Relaxed surfaces of PaOsSb4Sc3Pt3 (R3m)

Miller indices refer to the conventional cell with roughly a = 9.0 Å, c = 11.1 Å. A slab's termination, or an adsorbate's site, needn't be the most stable one. Unless it was free, the lattice is the bulk crystal's, which may come from another functional.

A (01-12) slab (3 Os, 3 Pa, 9 Pt, 12 Sb and 9 Sc atoms), relaxed in r2SCAN with the first 12 atoms held:
36
Lattice="6.4368 0 0 0 9.1482 0 0 0 26.9261" pbc="T T F"
Pt 1.674 0 12.34
Sb 0.083 2.323 12.278
Sc 3.25 2.272 12.331
Sb 0.083 6.825 12.278
Sc 3.25 6.876 12.331
Os 1.576 4.574 12.408
Sb 3.282 4.574 14.507
Sc 0.042 0 14.58
Sb 3.235 0 14.648
Pt 4.874 2.252 14.569
Pa 0.069 4.574 14.572
Pt 4.874 6.897 14.569
Sb 6.363 2.372 7.562
Sb 6.363 6.776 7.562
Sc 3.142 2.322 7.944
Sc 3.142 6.827 7.944
Pt 1.586 4.574 8.041
Os 1.555 0 8.053
Pa 0.101 0 9.876
Sc 6.414 4.574 10.047
Sb 3.303 0 10.062
Pt 4.799 2.317 10.078
Pt 4.799 6.831 10.078
Sb 3.213 4.574 10.156
Sb 0.187 2.235 16.784
Pt 1.737 4.574 16.843
Sb 0.187 6.913 16.784
Sc 3.313 2.294 16.871
Sc 3.313 6.854 16.871
Os 1.575 0 17.005
Pt 5.016 2.312 18.884
Pt 5.016 6.836 18.884
Sc 0.106 4.574 18.965
Sb 3.352 0 19.126
Pa 0.175 0 19.174
Sb 3.318 4.574 19.27

A (11-20) slab (3 Os, 3 Pa, 9 Pt, 12 Sb and 9 Sc atoms), relaxed in r2SCAN:
36
Lattice="6.4368 0 0 -0.128 9.0568 0 0 0 29.2934" pbc="T T F"
Sb 6.075 6.449 7.663
Pt 1.407 8.457 7.953
Sc 3.173 6.576 8.102
Pa 6.396 0.018 9.909
Sb 3.238 0.056 10.018
Sb 3.21 4.55 10.098
Sc -0.004 4.676 10.085
Os 4.8 6.975 10.175
Pt 4.831 2.349 10.313
Pt 1.597 0.077 12.324
Sb 6.327 6.872 12.345
Sb -0.007 2.288 12.418
Sc 3.207 2.341 12.373
Pt 1.567 4.599 12.361
Sc 3.134 6.903 12.375
Sc 0.036 0.073 14.647
Sb 3.256 0.142 14.647
Os 4.892 2.415 14.647
Sb 3.192 4.536 14.647
Pa -0.045 4.611 14.647
Pt 4.705 6.908 14.647
Sb -0.007 2.288 16.876
Sc 3.207 2.341 16.921
Pt 1.567 4.599 16.932
Sc 3.134 6.903 16.918
Sb 6.327 6.872 16.948
Pt 1.597 0.077 16.969
Pt 4.831 2.349 18.98
Os 4.8 6.975 19.118
Sb 3.21 4.55 19.196
Sc -0.004 4.676 19.208
Sb 3.238 0.056 19.276
Pa 6.396 0.018 19.384
Sc 3.173 6.576 21.192
Pt 1.407 8.457 21.34
Sb 6.075 6.449 21.63

A (10-11) slab (2 Os, 2 Pa, 6 Pt, 8 Sb and 6 Sc atoms), relaxed in r2SCAN with the first 10 atoms held:
24
Lattice="6.4368 0 0 0.064 6.4365 0 0 0 28.3724" pbc="T T F"
Sb 3.154 0.014 12.508
Sb 6.456 3.283 12.508
Pa 6.378 0.059 12.554
Sc 3.186 3.283 12.581
Pt 1.61 1.675 14.186
Pt 4.81 4.843 14.186
Sc 3.186 0.054 15.778
Sb 3.171 3.299 15.826
Sc 6.415 3.251 15.778
Sb 0.083 6.418 15.777
Pt 1.552 1.755 8.258
Sb 6.362 6.4 9.202
Sb 3.225 3.463 9.348
Sc 3.132 0.093 9.434
Sc 6.323 3.355 9.429
Pt 4.747 1.702 10.966
Os 1.496 4.982 11.052
Pt 4.845 1.608 17.338
Os 1.573 4.937 17.441
Sc 3.207 3.195 18.848
Pa 0.085 0.009 19.043
Sb 3.157 0.057 18.98
Sb 0.173 3.118 18.95
Pt 4.894 4.786 20.153

A (02-21) slab (3 Os, 3 Pa, 9 Pt, 12 Sb and 9 Sc atoms), relaxed in r2SCAN with the first 12 atoms held:
36
Lattice="9.0577 0 0 -4.4379 7.896 0 0 0 24.8927" pbc="T T F"
Sb 2.3 1.262 11.537
Sb 6.829 1.304 11.478
Sb 4.646 5.272 11.537
Sb -0.022 5.313 11.565
Pt 4.562 2.63 12.509
Pt 0.033 2.671 12.451
Os -2.288 6.638 12.508
Pt 2.307 6.558 12.451
Sc 4.528 0.018 13.414
Sc 6.823 3.94 13.414
Sc 2.294 3.957 13.39
Pa -4.43 7.892 13.398
Sb -2.149 3.938 7.942
Sb 2.237 3.991 7.889
Sb 0.134 7.84 7.942
Sb 8.958 0.058 8.058
Pt 2.228 1.307 8.777
Os 6.694 1.383 8.788
Pt 0.054 5.268 8.802
Pt 4.572 5.314 8.777
Pa 4.529 2.65 9.626
Sc -2.221 6.599 9.628
Sc 0.031 2.669 9.677
Sc 2.308 6.562 9.677
Sb 0.073 2.629 15.245
Sb -2.084 6.519 15.209
Sb 2.363 6.544 15.245
Sb 4.531 2.649 15.332
Os 2.171 4.029 16.137
Pt -2.147 3.949 16.271
Pt 0.126 7.832 16.271
Pt -4.394 7.871 16.253
Sc 2.294 1.275 16.928
Sc 6.826 1.305 16.917
Sc 4.633 5.272 16.928
Pa 0.206 5.179 17.216
